Relaxed structures from a DFT study of N(CH3)3 adsorbed on W(110)

They can include metastable forms and reference structures, such as a clean host or a free molecule. Learned potentials proposed many of the starting structures, and made any amorphous part.

A slab (C3H9NW64), relaxed in rev-vdW-DF2 with the first 32 atoms held:
77
Lattice="10.9878 0 0 -3.6626 10.3594 0 0 0 25" pbc="T T F"
W 0 0 6
W 2.747 0 6
W 5.494 0 6
W 8.241 0 6
W -0.916 2.59 6
W 1.831 2.59 6
W 4.578 2.59 6
W 7.325 2.59 6
W -1.831 5.18 6
W 0.916 5.18 6
W 3.663 5.18 6
W 6.41 5.18 6
W -2.747 7.769 6
W 0 7.769 6
W 2.747 7.769 6
W 5.494 7.769 6
W 0.916 1.295 8.243
W 3.663 1.295 8.243
W 6.41 1.295 8.243
W 9.156 1.295 8.243
W 0 3.885 8.243
W 2.747 3.885 8.243
W 5.494 3.885 8.243
W 8.241 3.885 8.243
W -0.916 6.475 8.243
W 1.831 6.475 8.243
W 4.578 6.475 8.243
W 7.325 6.475 8.243
W -1.831 9.064 8.243
W 0.916 9.064 8.243
W 3.663 9.064 8.243
W 6.41 9.064 8.243
W 0.001 0 10.485
W 8.243 0 10.486
W -0.915 2.589 10.49
W 1.831 2.589 10.485
W 4.577 2.593 10.485
W 7.325 2.59 10.489
W -1.831 5.18 10.489
W 0.916 5.178 10.486
W 3.663 5.181 10.484
W 6.409 5.18 10.491
W 0.002 7.771 10.49
W 2.732 7.78 10.495
W 5.493 7.769 10.484
W 8.238 7.769 10.485
W -0.901 10.349 10.498
W 1.83 10.357 10.49
W 3.664 1.312 12.638
W 6.42 1.306 12.643
W -0.923 6.459 12.642
W 1.823 6.463 12.641
W -1.848 9.058 12.638
W 3.67 9.076 12.641
W 0.915 1.296 12.659
W 9.163 1.294 12.66
W 0.002 3.879 12.66
W 2.746 3.886 12.656
W 5.494 3.89 12.658
W 8.24 3.885 12.664
W 4.575 6.477 12.653
W 7.32 6.472 12.658
W 6.407 9.064 12.656
W 0.918 9.062 12.799
N 0.827 9.115 15.212
H 3.807 0.767 15.346
H -1.298 9.165 15.33
H 5.588 0.561 15.432
H -0.571 7.527 15.421
H 1.831 7.26 15.474
H 2.895 8.696 15.482
C 4.623 0.138 15.74
C -0.457 8.574 15.73
C 1.921 8.304 15.808
H 4.559 0.125 16.845
H -0.472 8.638 16.835
H 1.856 8.344 16.912

A slab (C3H9NW64), relaxed in rev-vdW-DF2 with the first 32 atoms held:
77
Lattice="10.9878 0 0 -3.6626 10.3594 0 0 0 25" pbc="T T F"
W 0 0 6
W 2.747 0 6
W 5.494 0 6
W 8.241 0 6
W -0.916 2.59 6
W 1.831 2.59 6
W 4.578 2.59 6
W 7.325 2.59 6
W -1.831 5.18 6
W 0.916 5.18 6
W 3.663 5.18 6
W 6.41 5.18 6
W -2.747 7.769 6
W 0 7.769 6
W 2.747 7.769 6
W 5.494 7.769 6
W 0.916 1.295 8.243
W 3.663 1.295 8.243
W 6.41 1.295 8.243
W 9.156 1.295 8.243
W 0 3.885 8.243
W 2.747 3.885 8.243
W 5.494 3.885 8.243
W 8.241 3.885 8.243
W -0.916 6.475 8.243
W 1.831 6.475 8.243
W 4.578 6.475 8.243
W 7.325 6.475 8.243
W -1.831 9.064 8.243
W 0.916 9.064 8.243
W 3.663 9.064 8.243
W 6.41 9.064 8.243
W 2.744 0 10.486
W 5.495 0.002 10.49
W 8.226 0.011 10.495
W 10.987 -0.001 10.484
W -0.914 2.59 10.486
W 1.832 2.591 10.485
W 4.593 2.579 10.498
W 7.324 2.588 10.49
W -1.832 5.18 10.489
W 0.916 5.179 10.49
W 3.662 5.179 10.485
W 6.409 5.183 10.485
W -2.747 7.77 10.491
W 0 7.77 10.489
W 2.748 7.768 10.486
W 5.494 7.771 10.484
W 3.647 1.289 12.639
W 9.164 1.306 12.641
W 5.495 3.902 12.638
W 8.252 3.896 12.643
W 0.908 9.049 12.642
W 3.654 9.054 12.641
W 0.913 1.295 12.656
W 0.006 3.884 12.66
W 2.746 3.886 12.659
W -0.917 6.475 12.664
W 1.833 6.469 12.66
W 4.578 6.476 12.656
W 7.325 6.48 12.658
W -1.836 9.062 12.658
W 6.407 9.067 12.653
W 6.413 1.294 12.799
N 6.324 1.346 15.212
H 4.201 1.441 15.327
H 7.461 3.128 15.431
H 5.686 3.371 15.352
H 1.231 10.147 15.423
H 8.382 0.885 15.487
H 3.629 9.829 15.466
C 5.029 0.833 15.729
C 6.489 2.724 15.743
C 7.4 0.51 15.806
H 5.013 0.9 16.834
H 6.429 2.71 16.847
H 7.332 0.544 16.91
